Relaxed point defects in Lu2TiO5 (Cmcm)

Each is one defect in a periodic cell, named by the atoms that it adds and removes. Nearby atoms may have rearranged, and its site needn't be the most stable one. Unless it was free, the lattice is the bulk crystal's, which may come from another functional.

N in place of one O atom (Lu20NO49Ti10, charge +3, atomic moments summing to 1.5 μB), loosely relaxed in r2SCAN:
80
Lattice="0 0 -10.3109 0 10.754 0 10.0013 5.377 0" pbc="T T T"
Lu 0.001 1.548 -9.584
Lu 5.992 6.938 -9.584
Lu 1.977 6.978 -9.57
Lu 3.991 12.277 -9.617
Lu 7.972 12.33 -9.588
O 2.003 2.295 -9.43
O 8.022 7.674 -9.402
O 5.966 13.031 -9.388
O 3.99 7.645 -9.341
O 9.971 13.06 -9.324
O 2.045 4.895 -9.013
O 5.971 4.862 -9.045
O 3.911 10.241 -9.04
O 0.008 10.276 -9.002
O 7.928 10.259 -9.034
O 0.078 2.897 -7.753
O 3.982 2.944 -7.741
Ti 2.012 3.507 -7.733
Ti 5.914 3.554 -7.733
O 6.052 8.344 -7.724
O 1.986 8.354 -7.706
Ti 3.835 8.918 -7.726
Ti 7.859 8.927 -7.728
O 7.989 13.748 -7.717
Ti 9.863 14.31 -7.712
O 1.98 4.845 -6.404
O 5.912 4.849 -6.405
O 3.865 10.229 -6.408
O 7.963 10.239 -6.401
O 9.863 15.642 -6.333
O 2.032 2.281 -6.082
O 4.008 7.631 -6.111
O 8.023 7.649 -6.063
O 5.981 13.03 -6.082
O 9.994 13.034 -6.072
Lu 0.021 1.588 -6.001
Lu 2.007 6.925 -5.867
Lu 6.004 6.919 -5.87
Lu 4.017 12.266 -5.867
Lu 7.976 12.312 -5.855
Lu 1.994 3.891 -4.512
Lu 0.014 9.16 -4.479
Lu 4.029 9.211 -4.469
Lu 7.992 9.253 -4.461
Lu 5.97 3.858 -4.449
O 2.015 8.506 -4.214
O 6.018 8.505 -4.209
O 7.994 13.949 -4.204
O 0.028 2.986 -4.117
O 3.914 3.075 -4.048
O 1.959 5.918 -3.874
O 5.969 5.919 -3.883
O 4.383 11.251 -3.946
O 8.115 11.316 -3.887
N 0.909 0.524 -3.779
O 1.74 1.142 -3.082
Ti 5.826 7.222 -2.564
Ti 1.985 7.256 -2.568
O 3.975 7.795 -2.57
O 0.012 7.853 -2.565
Ti 4.417 12.497 -2.603
Ti 8.142 12.62 -2.566
O 6.125 13.16 -2.568
O 7.92 7.824 -2.543
Ti 9.657 7.354 -2.437
O 9.713 5.922 -1.314
O 4.135 11.269 -1.256
O 5.905 5.934 -1.244
O 1.977 5.971 -1.231
O 8.086 11.325 -1.244
O 3.931 3.109 -1.113
O 0.086 3.182 -1.093
O 5.992 8.539 -0.934
O 1.977 8.559 -0.937
O 7.986 13.926 -0.92
Lu 5.974 3.867 -0.697
Lu 3.99 9.226 -0.677
Lu 7.947 9.292 -0.659
Lu 9.971 14.627 -0.662
Lu 2.069 3.967 -0.599

N in place of one O atom (Lu20NO49Ti10, atomic moments summing to 0.7 μB), relaxed in r2SCAN:
80
Lattice="0 0 -10.3109 0 10.754 0 10.0013 5.377 0" pbc="T T T"
Lu 2 6.918 -9.602
Lu 5.999 6.911 -9.599
Lu 9.992 6.875 -9.617
Lu 3.987 12.289 -9.6
Lu 7.987 12.294 -9.603
O 1.978 2.248 -9.375
O 3.999 7.62 -9.389
O 8.007 7.623 -9.38
O 5.99 12.996 -9.387
O 9.996 12.982 -9.389
O 2.013 4.851 -9.058
O 7.933 10.228 -9.058
O 5.972 4.838 -9.046
O 3.982 10.216 -9.045
O 9.979 15.573 -9.048
O 4.032 2.923 -7.734
Ti 5.942 3.509 -7.734
Ti 1.987 3.553 -7.734
O 1.992 8.297 -7.734
O 5.96 8.295 -7.734
N 9.984 8.436 -7.734
Ti 3.99 8.885 -7.734
Ti 7.947 8.93 -7.734
O 8.012 13.675 -7.734
Ti 9.967 14.244 -7.734
O 5.973 4.838 -6.422
O 2.02 4.852 -6.409
O 3.982 10.216 -6.423
O 7.927 10.228 -6.41
O 9.979 15.572 -6.42
O 1.978 2.248 -6.094
O 3.999 7.62 -6.078
O 8.007 7.623 -6.088
O 5.989 12.996 -6.08
O 9.996 12.981 -6.079
Lu 2.001 6.918 -5.866
Lu 5.999 6.911 -5.868
Lu 9.993 6.875 -5.85
Lu 3.987 12.289 -5.868
Lu 7.987 12.294 -5.865
Lu 1.991 3.849 -4.444
Lu 5.991 3.849 -4.445
Lu 4.003 9.227 -4.447
Lu 8 9.224 -4.444
Lu 9.999 14.584 -4.441
O 3.987 3.141 -4.218
O 2.001 8.519 -4.21
O 5.999 8.518 -4.217
O 9.994 8.504 -4.213
O 7.99 13.895 -4.211
O 0.037 0.527 -3.892
O 2.043 5.917 -3.891
O 6.044 5.917 -3.894
O 4.036 11.296 -3.895
O 8.046 11.293 -3.892
Ti 0.104 1.87 -2.578
O 1.969 2.439 -2.578
Ti 2.119 7.236 -2.578
Ti 6.102 7.238 -2.578
O 3.988 7.811 -2.578
O 7.977 7.818 -2.578
Ti 4.111 12.615 -2.578
Ti 8.113 12.612 -2.578
O 5.967 13.192 -2.578
O 9.977 13.183 -2.578
O 0.037 0.528 -1.265
O 2.044 5.916 -1.266
O 6.044 5.917 -1.263
O 4.036 11.296 -1.262
O 8.043 11.293 -1.265
O 3.987 3.141 -0.939
O 2.001 8.519 -0.947
O 5.999 8.518 -0.94
O 9.994 8.504 -0.945
O 7.99 13.895 -0.946
Lu 1.991 3.849 -0.713
Lu 5.991 3.849 -0.712
Lu 4.003 9.227 -0.71
Lu 8 9.225 -0.713
Lu 9.999 14.585 -0.716

N in place of one O atom (Lu20NO49Ti10, charge +2, atomic moments summing to 0.7 μB), loosely relaxed in r2SCAN:
80
Lattice="0 0 -10.3109 0 10.754 0 10.0013 5.377 0" pbc="T T T"
Lu 1.995 6.898 -9.595
Lu 5.969 6.903 -9.598
Lu 4.032 12.275 -9.602
Lu 8.008 12.285 -9.597
Lu 0.001 1.629 -9.395
O 2.04 2.228 -9.369
O 3.979 7.62 -9.367
O 0.003 7.651 -9.379
O 6.023 13.004 -9.365
O 7.967 7.617 -9.33
O 5.98 4.841 -9.051
O 3.964 10.216 -9.051
O 9.986 15.643 -9.148
O 2.023 4.835 -9.031
O 7.936 10.227 -9.032
Ti 9.95 14.319 -7.754
O 0.057 2.915 -7.686
O 4.021 2.951 -7.728
Ti 2.096 3.523 -7.72
Ti 5.99 3.532 -7.734
O 5.968 8.346 -7.729
O 1.98 8.354 -7.743
Ti 3.892 8.909 -7.734
Ti 7.805 8.91 -7.721
O 8.037 13.749 -7.745
O 2.089 4.836 -6.419
O 6.006 4.844 -6.418
O 3.939 10.218 -6.415
O 7.877 10.23 -6.419
O 9.988 15.642 -6.382
O 0.004 7.628 -6.15
O 2.036 2.23 -6.055
O 3.985 7.625 -6.105
O 7.974 7.622 -6.099
O 6.018 13.01 -6.106
Lu 0.003 1.616 -5.954
Lu 2.01 6.898 -5.887
Lu 5.973 6.904 -5.861
Lu 4.03 12.274 -5.856
Lu 7.996 12.287 -5.888
Lu 2.065 3.844 -4.451
Lu 6.033 3.858 -4.457
Lu 0.01 9.113 -4.497
Lu 3.981 9.228 -4.455
Lu 7.943 9.236 -4.463
O 9.994 8.501 -4.325
O 4.045 3.125 -4.169
O 2.001 8.493 -4.211
O 5.97 8.505 -4.195
O 8.015 13.878 -4.216
O 1.976 5.91 -3.907
O 6.006 5.922 -3.885
O 4.057 11.289 -3.885
O 8.067 11.294 -3.91
N 0.001 0.376 -3.343
O 1.864 2.619 -2.576
Ti 1.982 7.189 -2.576
Ti 5.861 7.241 -2.574
Ti 9.993 7.607 -2.598
O 0.009 7.763 -2.588
O 3.992 7.75 -2.572
O 8.088 7.984 -2.576
Ti 4.227 12.605 -2.574
Ti 8.089 12.57 -2.576
O 6.049 13.128 -2.571
O 9.999 5.697 -1.978
O 1.965 5.893 -1.255
O 6.019 5.922 -1.262
O 4.041 11.291 -1.261
O 8.083 11.274 -1.255
O 4.03 3.128 -0.973
O 2.001 8.5 -0.957
O 8.015 13.884 -0.953
O 5.982 8.507 -0.948
O 9.993 8.389 -0.786
Lu 2.037 3.825 -0.681
Lu 6.025 3.855 -0.699
Lu 0.009 9.154 -0.717
Lu 3.987 9.227 -0.7
Lu 7.968 9.215 -0.669

Ni in place of one Lu atom (Lu19NiO50Ti10, charge +1), loosely relaxed in r2SCAN:
80
Lattice="0 0 -10.3109 0 10.754 0 10.0013 5.377 0" pbc="T T T"
Ni 0.012 1.798 -9.622
Lu 1.973 6.926 -9.605
Lu 6.048 6.873 -9.621
Lu 3.974 12.238 -9.62
Lu 8.029 12.295 -9.607
O 8.139 7.474 -9.452
O 1.896 2.104 -9.431
O 4.006 7.573 -9.383
O 0 7.779 -9.369
O 6.007 12.95 -9.381
O 2.096 4.825 -9.053
O 5.988 4.81 -9.068
O 3.992 10.18 -9.073
O 7.937 10.196 -9.053
O 9.96 15.857 -8.943
O 0.014 2.782 -7.918
O 3.952 2.901 -7.792
Ti 2.04 3.487 -7.765
Ti 6.008 3.505 -7.757
O 6.12 8.245 -7.798
Ti 3.88 8.869 -7.755
Ti 7.962 8.857 -7.763
Ti 9.908 14.413 -7.754
O 2.022 8.369 -7.746
O 7.993 13.764 -7.747
O 1.927 4.812 -6.45
O 5.973 4.821 -6.441
O 3.997 10.19 -6.434
O 8.08 10.177 -6.44
O 9.981 15.595 -6.33
O 2.012 2.236 -6.113
O 4.009 7.596 -6.131
O 8.027 7.602 -6.085
O 6 12.971 -6.131
O 9.994 13.017 -6.141
Lu 0.019 1.53 -5.935
Lu 1.979 6.899 -5.89
Lu 6.021 6.899 -5.891
Lu 4 12.257 -5.881
Lu 8.013 12.256 -5.885
Lu 2.003 3.836 -4.45
Lu 6 3.83 -4.473
Lu 4.011 9.207 -4.473
Lu 8.031 9.194 -4.439
Lu 9.998 14.576 -4.433
O 0.028 3.076 -4.301
O 4.004 3.108 -4.21
O 2.006 8.502 -4.223
O 6.015 8.484 -4.182
O 7.996 13.871 -4.222
O 1.93 5.917 -3.904
O 5.965 5.897 -3.916
O 4.006 11.277 -3.903
O 8.046 11.286 -3.899
O 0.016 0.478 -3.709
Ti 0.027 1.891 -2.578
Ti 1.877 7.228 -2.583
Ti 5.808 7.199 -2.587
O 3.983 7.753 -2.579
Ti 4.113 12.594 -2.583
Ti 8.053 12.601 -2.582
O 6.008 13.148 -2.577
O 9.997 13.188 -2.576
O 1.904 2.544 -2.54
O 8.213 7.949 -2.533
O 1.908 5.927 -1.256
O 5.938 5.876 -1.285
O 4.044 11.258 -1.289
O 8.062 11.299 -1.257
O 0.029 0.828 -0.954
O 6.003 8.461 -0.966
O 4.016 3.089 -0.938
O 1.961 8.565 -0.942
O 8.045 13.938 -0.946
Lu 2.041 3.844 -0.709
Lu 6.016 3.818 -0.715
Lu 4.002 9.193 -0.713
Lu 7.984 9.208 -0.711
Lu 9.997 14.806 -0.612
O 0.019 3.22 -0.499

Ni in place of one Lu atom (Lu19NiO50Ti10, charge +3), loosely relaxed in r2SCAN:
80
Lattice="0 0 -10.3109 0 10.754 0 10.0013 5.377 0" pbc="T T T"
O 9.984 5.724 -10.043
Lu 6.045 6.891 -9.642
Lu 1.967 7.012 -9.647
Lu 3.958 12.263 -9.648
Lu 8.039 12.39 -9.647
Ni 0.002 2.047 -9.406
O 1.876 2.231 -9.361
O 4.005 7.592 -9.431
O 0.003 8.039 -9.421
O 6 12.972 -9.423
O 8.13 7.617 -9.347
O 6.055 4.823 -9.092
O 2.135 4.921 -9.096
O 3.919 10.197 -9.094
O 7.869 10.302 -9.095
O 9.992 5.513 -8.632
O 0.017 3.185 -7.96
O 4.01 2.973 -7.823
Ti 5.99 3.516 -7.778
Ti 2.144 3.625 -7.795
O 5.99 8.353 -7.823
Ti 3.936 8.888 -7.778
Ti 7.816 9.001 -7.792
O 1.983 8.327 -7.725
O 8.041 13.717 -7.721
Ti 9.968 14.212 -7.586
O 5.972 4.814 -6.458
O 3.999 10.187 -6.458
Lu 0.001 1.565 -6.415
O 1.966 4.829 -6.427
O 8.001 10.211 -6.424
O 9.993 15.58 -6.276
O 2.008 2.235 -6.235
O 8 7.618 -6.242
O 0.004 7.609 -6.146
O 4.021 7.596 -6.133
O 5.987 12.977 -6.14
Lu 2.032 6.888 -5.871
Lu 6.015 6.881 -5.916
Lu 3.994 12.253 -5.915
Lu 7.976 12.268 -5.869
Lu 1.96 3.732 -4.499
Lu 5.991 3.825 -4.491
Lu 8.051 9.112 -4.503
Lu 4.017 9.198 -4.491
O 0.002 2.618 -4.43
Lu 0.005 9.256 -4.33
O 8.01 13.86 -4.251
O 3.968 3.103 -4.22
O 1.998 8.479 -4.248
O 6.042 8.483 -4.224
O 1.944 5.83 -3.915
O 6.043 5.898 -3.937
O 8.08 11.209 -3.916
O 3.987 11.271 -3.937
O 0.005 0.082 -2.72
Ti -0.001 1.914 -2.629
O 1.779 2.585 -2.565
Ti 1.952 7.155 -2.624
Ti 5.838 7.193 -2.616
O 0.004 7.736 -2.638
O 4.001 7.707 -2.623
O 8.215 7.962 -2.563
Ti 8.071 12.533 -2.625
Ti 4.193 12.569 -2.617
O 6.019 13.087 -2.623
O 1.827 5.919 -1.265
O 5.97 5.898 -1.295
O 4.054 11.271 -1.297
O 8.177 11.298 -1.264
O 3.975 3.104 -1.003
O 1.999 8.534 -1.036
O 6.034 8.484 -0.996
Lu 0.004 9.306 -1.012
O 8.009 13.912 -1.033
O 0.001 2.917 -0.702
Lu 5.991 3.829 -0.747
Lu 2.005 3.854 -0.725
Lu 4.015 9.203 -0.749
Lu 8.005 9.234 -0.72

Ni in place of one Lu atom (Lu19NiO50Ti10, charge -3), loosely relaxed in r2SCAN:
80
Lattice="0 0 -10.3109 0 10.754 0 10.0013 5.377 0" pbc="T T T"
Lu 2.033 6.938 -9.629
Lu 6.087 6.898 -9.594
Lu 3.95 12.303 -9.586
Lu 8.009 12.321 -9.606
O 5.99 12.974 -9.451
O 0.028 7.61 -9.402
O 4.052 7.605 -9.433
O 8.042 7.78 -9.395
O 1.991 2.348 -9.292
O 5.884 4.822 -9.052
O 1.872 4.908 -9.058
Ni 9.031 6.33 -9.053
O 4.009 10.214 -9.052
O 8.071 10.283 -9.062
O 9.916 15.551 -8.966
Ti 1.85 3.529 -7.784
Ti 8.121 8.908 -7.763
O 4.134 2.864 -7.727
Ti 5.974 3.488 -7.743
O 2.05 8.251 -7.747
O 5.935 8.274 -7.746
Ti 0.042 8.833 -7.729
Ti 4.06 8.87 -7.745
O 7.97 13.621 -7.73
O 0.007 3.321 -7.541
O 6.036 4.828 -6.424
O 2.207 4.858 -6.416
O 0.141 10.126 -6.391
O 4.023 10.21 -6.429
O 7.841 10.241 -6.413
O 2.004 2.224 -6.167
O 0.014 7.556 -6.061
O 4.017 7.618 -6.057
O 7.989 7.644 -6.095
Lu 9.986 6.866 -6.05
O 6.011 12.987 -6.023
Lu 2.029 6.893 -5.869
Lu 6.019 6.903 -5.889
Lu 4.005 12.29 -5.884
Lu 8 12.278 -5.868
Lu 1.998 3.849 -4.496
Lu 8.03 9.227 -4.478
O 0.016 3.155 -4.36
Lu 6.009 3.837 -4.441
Lu 4.013 9.221 -4.449
Lu 0.025 9.254 -4.422
O 4.003 3.14 -4.242
O 2.014 8.524 -4.212
O 6.009 8.525 -4.219
O 8.023 13.917 -4.21
O 9.975 5.971 -4.054
O 1.977 5.922 -3.881
O 5.986 5.919 -3.905
O 4.027 11.289 -3.898
O 8.063 11.306 -3.877
Ti 0.046 1.873 -2.623
O 2.06 2.386 -2.63
Ti 2.044 7.244 -2.559
Ti 6.096 7.247 -2.585
O 3.98 7.846 -2.574
O 7.959 7.771 -2.625
Ti 3.974 12.628 -2.584
Ti 8.063 12.645 -2.568
O 6.003 13.238 -2.578
O 0.004 7.826 -2.544
O 0.054 0.56 -1.435
O 0.003 3.441 -1.416
O 2.109 5.916 -1.266
O 6.023 5.92 -1.267
O 4.003 11.301 -1.265
O 7.954 11.329 -1.264
O 6.038 8.538 -0.963
O 3.965 3.152 -0.943
O 1.999 8.57 -0.931
O 8.023 13.952 -0.941
Lu 1.921 3.8 -0.66
Lu 5.988 3.838 -0.72
Lu 4.027 9.227 -0.719
Lu 8.076 9.238 -0.712
Lu 0.006 9.349 -0.659

Ni in place of one Lu atom (Lu19NiO50Ti10, charge -2, atomic moments summing to 1 μB), loosely relaxed in r2SCAN:
80
Lattice="0 0 -10.3109 0 10.754 0 10.0013 5.377 0" pbc="T T T"
Lu 2.006 6.923 -9.618
Lu 6.073 6.882 -9.598
Lu 3.924 12.29 -9.598
Lu 7.996 12.282 -9.622
O 4.037 7.581 -9.404
O 0.001 7.651 -9.399
O 5.985 12.946 -9.43
O 1.898 2.236 -9.306
O 8.087 7.597 -9.316
O 5.976 4.809 -9.061
O 1.87 4.864 -9.078
O 3.98 10.2 -9.061
O 7.957 10.222 -9.053
O 9.939 15.665 -9.01
Ni 9.991 6.902 -8.944
O 4.088 2.887 -7.759
Ti 1.78 3.527 -7.762
Ti 5.931 3.478 -7.751
O 2.051 8.3 -7.756
O 5.99 8.288 -7.753
O 7.987 13.663 -7.755
Ti 9.901 14.308 -7.78
O 9.941 8.577 -7.652
Ti 3.941 8.873 -7.749
Ti 7.914 8.888 -7.742
O 5.978 4.814 -6.431
O 2.047 4.862 -6.431
O 3.979 10.205 -6.433
O 7.86 10.217 -6.401
O 9.956 15.541 -6.4
O 1.994 2.238 -6.17
O 4.002 7.612 -6.084
O 7.97 7.605 -6.108
O 6.01 12.97 -6.071
O 9.999 12.967 -6.098
Lu 9.981 6.893 -5.981
Lu 1.988 6.915 -5.868
Lu 5.989 6.881 -5.869
Lu 3.99 12.293 -5.896
Lu 8.009 12.277 -5.854
Lu 1.992 3.849 -4.485
O 0.012 3.135 -4.352
Lu 6.006 3.814 -4.444
Lu 0.008 9.232 -4.439
Lu 4.006 9.217 -4.448
Lu 8.028 9.207 -4.441
O 3.996 3.133 -4.269
O 2.003 8.527 -4.219
O 6 8.5 -4.22
O 8.012 13.887 -4.195
O 0.033 0.563 -4.015
O 2.019 5.919 -3.892
O 6.005 5.891 -3.902
O 4.047 11.286 -3.912
O 8.087 11.283 -3.885
Ti 0.124 1.853 -2.602
O 2.069 2.384 -2.63
Ti 2.084 7.232 -2.565
Ti 6.126 7.217 -2.58
O 7.951 7.741 -2.617
O 3.969 7.832 -2.572
Ti 4.032 12.603 -2.586
Ti 8.139 12.6 -2.561
O 5.956 13.214 -2.576
O 0.003 7.805 -2.546
O 0.076 0.588 -1.37
O 0.009 3.432 -1.416
O 2.109 5.908 -1.264
O 6.042 5.888 -1.264
O 4.024 11.274 -1.273
O 8.013 11.27 -1.261
O 3.955 3.128 -0.909
O 1.99 8.548 -0.921
O 6.046 8.495 -0.931
O 8.021 13.916 -0.943
Lu 1.93 3.797 -0.683
Lu 5.978 3.804 -0.728
Lu 8.093 9.145 -0.668
Lu 4.031 9.199 -0.72
Lu 0.006 9.357 -0.666

Ni in place of one Lu atom (Lu19NiO50Ti10, atomic moments summing to 1 μB), loosely relaxed in r2SCAN:
80
Lattice="0 0 -10.3109 0 10.754 0 10.0013 5.377 0" pbc="T T T"
Lu 1.97 6.928 -9.62
Lu 6.062 6.89 -9.628
Lu 3.931 12.265 -9.631
Lu 8.003 12.29 -9.615
Ni 0.004 1.676 -9.458
O 8.165 7.52 -9.471
O 1.845 2.161 -9.443
O 4.009 7.575 -9.359
O 5.973 12.948 -9.376
O 9.986 13.108 -9.387
O 1.94 4.82 -9.054
O 5.978 4.814 -9.069
O 3.943 10.197 -9.071
O 8.043 10.186 -9.06
O 9.945 15.75 -8.945
O 0.004 2.733 -7.844
O 3.911 2.917 -7.789
Ti 1.998 3.474 -7.755
Ti 6 3.504 -7.761
O 6.146 8.257 -7.799
Ti 7.981 8.84 -7.757
Ti 3.836 8.879 -7.76
O 1.992 8.356 -7.747
O 7.969 13.736 -7.747
Ti 9.895 14.357 -7.747
O 1.907 4.805 -6.44
O 5.956 4.818 -6.445
O 3.958 10.197 -6.44
O 8.054 10.174 -6.437
O 9.947 15.559 -6.329
O 3.996 7.594 -6.157
O 1.98 2.223 -6.094
O 8.033 7.59 -6.069
O 5.984 12.967 -6.138
O 9.984 12.976 -6.129
Lu 1.973 6.892 -5.874
Lu 6.009 6.907 -5.899
Lu 3.984 12.268 -5.886
Lu 7.998 12.254 -5.874
Lu 0.004 1.472 -5.829
Lu 5.989 3.83 -4.459
Lu 4.005 9.204 -4.469
Lu 1.988 3.84 -4.448
Lu 8.016 9.204 -4.442
Lu 9.988 14.564 -4.403
O 3.987 3.126 -4.256
O 1.995 8.497 -4.252
O 5.999 8.503 -4.251
O 0.007 3.072 -4.225
O 7.983 13.86 -4.228
O 2.016 5.917 -3.896
O 6.029 5.901 -3.93
O 4.042 11.276 -3.919
O 8.073 11.284 -3.893
O 0.034 0.462 -3.705
O 2.035 2.394 -2.588
Ti 6.113 7.212 -2.596
Ti 2.081 7.254 -2.576
O 3.953 7.838 -2.586
O 7.939 7.781 -2.598
Ti 4.082 12.594 -2.591
Ti 8.12 12.62 -2.572
O 5.962 13.206 -2.586
O 9.985 13.196 -2.553
Ti 0.139 1.916 -2.509
O 0.004 3.475 -1.31
O 2.099 5.945 -1.254
O 6.02 5.884 -1.289
O 4.055 11.263 -1.286
O 7.961 11.316 -1.256
O 0.041 0.866 -0.919
O 3.978 3.111 -0.925
O 6.013 8.481 -0.929
O 1.961 8.578 -0.923
O 8.028 13.948 -0.931
Lu 5.988 3.817 -0.734
Lu 1.983 3.856 -0.722
Lu 4.018 9.192 -0.722
Lu 8.022 9.216 -0.729
Lu 9.995 14.804 -0.633

Ni in place of one Lu atom (Lu19NiO50Ti10, charge +2, atomic moments summing to 1 μB), loosely relaxed in r2SCAN:
80
Lattice="0 0 -10.3109 0 10.754 0 10.0013 5.377 0" pbc="T T T"
O 9.995 5.67 -9.875
Lu 6.056 6.902 -9.643
Lu 1.967 7.01 -9.646
Lu 3.944 12.275 -9.646
Lu 8.035 12.387 -9.647
Ni 0.002 2.116 -9.423
O 1.88 2.263 -9.38
O 4.009 7.595 -9.434
O 8.126 7.645 -9.368
O 0.001 8 -9.405
O 5.994 12.973 -9.428
O 6.05 4.828 -9.094
O 2.092 4.916 -9.116
O 3.929 10.203 -9.095
O 7.906 10.295 -9.116
O 9.996 16.107 -8.442
O 0.015 3.188 -7.917
O 4.01 2.98 -7.821
Ti 6.004 3.52 -7.78
Ti 2.134 3.622 -7.81
O 5.993 8.358 -7.821
Ti 3.934 8.894 -7.778
Ti 7.831 8.997 -7.809
O 1.992 8.319 -7.722
O 8.028 13.705 -7.719
Ti 9.968 14.237 -7.593
O 5.981 4.817 -6.46
O 3.996 10.192 -6.458
Lu 0.001 1.51 -6.442
O 2.001 4.844 -6.442
O 7.986 10.223 -6.441
O 1.995 2.226 -6.244
O 8.011 7.609 -6.249
O 9.988 15.552 -6.18
O 0.002 7.605 -6.113
O 4.018 7.598 -6.131
O 5.987 12.977 -6.137
Lu 2.022 6.898 -5.864
Lu 6.017 6.89 -5.928
Lu 3.989 12.262 -5.925
Lu 7.982 12.276 -5.863
Lu 1.963 3.734 -4.529
Lu 5.992 3.824 -4.487
Lu 8.046 9.115 -4.531
Lu 4.015 9.2 -4.485
O 0.001 2.675 -4.409
O 3.973 3.122 -4.276
O 6.036 8.5 -4.279
Lu 0.003 9.24 -4.28
O 2.003 8.479 -4.226
O 8.003 13.856 -4.226
O 1.947 5.828 -3.908
O 6.044 5.905 -3.946
O 8.072 11.207 -3.908
O 3.98 11.28 -3.945
O 0.004 0.089 -2.672
Ti 0.004 1.925 -2.638
O 1.914 2.482 -2.627
Ti 1.975 7.167 -2.618
Ti 5.943 7.212 -2.627
O 0.003 7.723 -2.602
O 4.043 7.748 -2.62
O 8.085 7.859 -2.626
Ti 8.053 12.546 -2.618
Ti 4.086 12.589 -2.627
O 5.968 13.13 -2.62
O 1.886 5.918 -1.269
O 6.005 5.91 -1.304
O 4.013 11.286 -1.305
O 8.127 11.296 -1.268
O 3.967 3.126 -0.975
O 1.997 8.539 -1.027
O 6.04 8.503 -0.97
O 8.01 13.918 -1.025
O 0 2.915 -0.95
Lu 0.004 9.34 -0.939
Lu 1.982 3.834 -0.761
Lu 5.988 3.831 -0.759
Lu 4.017 9.209 -0.761
Lu 8.023 9.215 -0.757
